Relaxed structures: Pnnm RuP2(001) on P63/mmc MoTe2(0001)

2 cells of RuP2(001) on 6 of MoTe2(0001), with [010] along [1-100]; the film is strained by +4.2% and +4.2% in the plane and −2.0% along its normal. The learned potential PET-MAD placed the film on the substrate, for up to three pairs of terminations. DFT then relaxed up to 6 Å on each side of the interface, with the rest of the substrate held and the rest of the film rigid, and the same atoms of each slab alone.

The interface (24 Mo, 64 P, 32 Ru and 48 Te atoms), relaxed in r2SCAN+rVV10:
168
Lattice="0 6.1415 0 -10.6375 0 0 0 0 61.44" pbc="T T F"
Te -8.87 1.024 6.535
Te -5.324 1.024 6.535
Te -1.778 1.024 6.535
Te -7.097 4.094 6.535
Te -3.551 4.094 6.535
Te -0.005 4.094 6.535
Mo -7.099 2.048 8.324
Mo -3.553 2.048 8.324
Mo -0.007 2.048 8.324
Mo -8.871 5.119 8.324
Mo -5.326 5.119 8.324
Mo -1.78 5.119 8.324
Te -8.87 1.024 10.118
Te -5.325 1.024 10.118
Te -1.779 1.024 10.118
Te -7.098 4.094 10.118
Te -3.552 4.094 10.118
Te -0.006 4.094 10.118
Te -7.092 2.047 13.596
Te -3.546 2.047 13.596
Te 0 2.047 13.596
Te -8.865 5.118 13.596
Te -5.319 5.118 13.596
Te -1.773 5.118 13.596
Mo -8.865 1.024 15.391
Mo -5.319 1.024 15.391
Mo -1.773 1.024 15.391
Mo -7.092 4.094 15.391
Mo -3.546 4.094 15.391
Mo 0 4.094 15.391
Te -7.092 2.047 17.186
Te -3.546 2.047 17.186
Te 0 2.047 17.186
Te -8.865 5.118 17.186
Te -5.319 5.118 17.186
Te -1.773 5.118 17.186
Te -8.865 1.024 20.715
Te -5.319 1.024 20.715
Te -1.773 1.024 20.715
Te -7.092 4.094 20.715
Te -3.546 4.094 20.715
Te 0 4.094 20.715
Mo -7.092 2.047 22.511
Mo -3.546 2.047 22.511
Mo 0 2.047 22.511
Mo -8.865 5.118 22.511
Mo -5.319 5.118 22.511
Mo -1.773 5.118 22.511
Te -8.865 1.024 24.306
Te -5.319 1.024 24.306
Te -1.773 1.024 24.306
Te -7.092 4.094 24.306
Te -3.546 4.094 24.306
Te 0 4.094 24.306
Te -8.792 5.125 27.733
Te -10.564 2.042 27.833
Te -7.011 2.058 27.793
Te -3.463 2.067 27.8
Te -1.714 5.101 27.821
Te -5.231 5.112 27.881
Mo -8.75 0.962 29.582
Mo -1.738 1 29.592
Mo -5.221 1.091 29.605
Mo -7.107 4.113 29.587
Mo -10.515 4.158 29.581
Mo -3.431 4.042 29.67
Te -10.536 2.064 31.276
Te -7.021 2.062 31.333
Te -1.626 5.121 31.427
Te -5.279 5.161 31.359
Te -3.466 2.023 31.478
Te -8.814 5.143 31.487
Ru -5.831 5.22 33.924
Ru -0.582 5.242 33.927
P -5.016 2.945 34.033
P -6.657 1.327 34.053
P -1.394 1.378 34.077
P -10.398 2.967 34.073
P -7.64 4.449 35.165
P -2.33 4.494 35.241
P -9.405 5.989 35.22
P -4.077 6.006 35.199
Ru -8.513 2.145 35.269
Ru -3.211 2.179 35.328
P -6.718 1.379 36.73
P -1.399 1.386 36.735
P -10.319 2.953 36.714
P -5.001 2.957 36.742
Ru -5.863 5.237 36.736
Ru -0.534 5.243 36.732
Ru -8.523 2.17 38.095
Ru -3.194 2.165 38.124
P -7.648 4.471 38.099
P -2.328 4.464 38.118
P -9.386 6.01 38.111
P -4.074 6.005 38.108
P -6.723 1.386 39.546
P -1.404 1.386 39.546
P -10.311 2.947 39.544
P -4.992 2.947 39.544
Ru -5.861 5.236 39.545
Ru -0.542 5.236 39.545
Ru -8.514 2.167 40.96
Ru -3.196 2.167 40.96
P -7.652 4.452 40.96
P -2.334 4.452 40.96
P -9.384 6.014 40.963
P -4.066 6.014 40.963
P -6.723 1.386 42.377
P -1.404 1.386 42.377
P -10.311 2.947 42.376
P -4.992 2.947 42.376
Ru -5.861 5.236 42.377
Ru -0.542 5.236 42.377
Ru -8.514 2.167 43.792
Ru -3.196 2.167 43.792
P -7.652 4.452 43.792
P -2.334 4.452 43.792
P -9.384 6.014 43.794
P -4.066 6.014 43.794
P -6.723 1.386 45.209
P -1.404 1.386 45.209
P -10.311 2.947 45.207
P -4.992 2.947 45.207
Ru -5.861 5.236 45.208
Ru -0.542 5.236 45.208
Ru -8.514 2.167 46.623
Ru -3.196 2.167 46.623
P -7.652 4.452 46.624
P -2.334 4.452 46.624
P -9.384 6.014 46.626
P -4.066 6.014 46.626
P -6.723 1.386 48.041
P -1.404 1.386 48.041
P -10.311 2.947 48.039
P -4.992 2.947 48.039
Ru -5.861 5.236 48.04
Ru -0.542 5.236 48.04
Ru -8.514 2.167 49.455
Ru -3.196 2.167 49.455
P -7.652 4.452 49.455
P -2.334 4.452 49.455
P -9.384 6.014 49.458
P -4.066 6.014 49.458
P -6.723 1.396 50.867
P -1.405 1.396 50.867
P -10.309 2.933 50.866
P -4.99 2.933 50.866
Ru -5.857 5.234 50.89
Ru -0.538 5.234 50.89
Ru -8.513 2.164 52.25
Ru -3.194 2.164 52.25
P -7.667 4.442 52.281
P -2.348 4.442 52.281
P -9.36 6.021 52.28
P -4.041 6.021 52.28
P -6.715 1.389 53.717
P -1.397 1.389 53.717
P -10.311 2.934 53.717
P -4.992 2.934 53.717
Ru -5.855 5.231 53.683
Ru -0.536 5.231 53.683
Ru -8.515 2.163 54.941
Ru -3.196 2.163 54.941
P -7.729 4.424 54.864
P -2.411 4.424 54.864
P -9.293 6.042 54.869
P -3.974 6.042 54.869

The strained slab of Pnnm RuP2(001) alone (64 P and 32 Ru atoms), relaxed in r2SCAN+rVV10:
96
Lattice="0 6.1415 0 -10.6375 0 0 0 0 34.56" pbc="T T F"
P -6.565 1.347 6.792
P -1.247 1.347 6.792
P -10.351 2.972 6.793
P -5.032 2.972 6.793
Ru -5.799 5.23 6.77
Ru -0.48 5.23 6.77
P -7.559 4.449 8.03
P -2.241 4.449 8.03
P -9.358 6.012 8.03
P -4.039 6.012 8.03
Ru -8.458 2.16 8.052
Ru -3.139 2.16 8.052
P -6.664 1.38 9.482
P -1.345 1.38 9.482
P -10.251 2.939 9.482
P -4.932 2.939 9.482
Ru -5.799 5.231 9.518
Ru -0.48 5.231 9.518
Ru -8.458 2.16 10.886
Ru -3.139 2.16 10.886
P -7.589 4.457 10.905
P -2.27 4.457 10.905
P -9.328 6.004 10.905
P -4.009 6.004 10.905
P -6.662 1.38 12.326
P -1.344 1.38 12.326
P -10.25 2.941 12.324
P -4.931 2.941 12.324
Ru -5.8 5.23 12.325
Ru -0.482 5.23 12.325
Ru -8.454 2.16 13.74
Ru -3.135 2.16 13.74
P -7.592 4.446 13.741
P -2.273 4.446 13.741
P -9.324 6.008 13.743
P -4.005 6.008 13.743
P -6.662 1.38 15.158
P -1.344 1.38 15.158
P -10.25 2.941 15.156
P -4.931 2.941 15.156
Ru -5.8 5.23 15.157
Ru -0.482 5.23 15.157
Ru -8.454 2.16 16.572
Ru -3.135 2.16 16.572
P -7.592 4.446 16.572
P -2.273 4.446 16.572
P -9.324 6.008 16.574
P -4.005 6.008 16.574
P -6.662 1.38 17.989
P -1.344 1.38 17.989
P -10.25 2.941 17.987
P -4.931 2.941 17.987
Ru -5.8 5.23 17.988
Ru -0.482 5.23 17.988
Ru -8.454 2.16 19.403
Ru -3.135 2.16 19.403
P -7.592 4.446 19.404
P -2.273 4.446 19.404
P -9.324 6.008 19.406
P -4.005 6.008 19.406
P -6.662 1.38 20.821
P -1.344 1.38 20.821
P -10.25 2.941 20.819
P -4.931 2.941 20.819
Ru -5.8 5.23 20.82
Ru -0.482 5.23 20.82
Ru -8.454 2.16 22.235
Ru -3.135 2.16 22.235
P -7.592 4.446 22.235
P -2.273 4.446 22.235
P -9.324 6.008 22.238
P -4.005 6.008 22.238
P -6.663 1.39 23.647
P -1.344 1.39 23.647
P -10.248 2.926 23.646
P -4.929 2.926 23.646
Ru -5.796 5.228 23.67
Ru -0.478 5.228 23.67
Ru -8.453 2.157 25.03
Ru -3.134 2.157 25.03
P -7.606 4.435 25.061
P -2.288 4.435 25.061
P -9.299 6.015 25.06
P -3.981 6.015 25.06
P -6.655 1.382 26.497
P -1.336 1.382 26.497
P -10.25 2.928 26.497
P -4.932 2.928 26.497
Ru -5.795 5.225 26.463
Ru -0.476 5.225 26.463
P -7.669 4.417 27.644
P -2.35 4.417 27.644
P -9.233 6.036 27.649
P -3.914 6.036 27.649
Ru -8.454 2.157 27.721
Ru -3.136 2.157 27.721
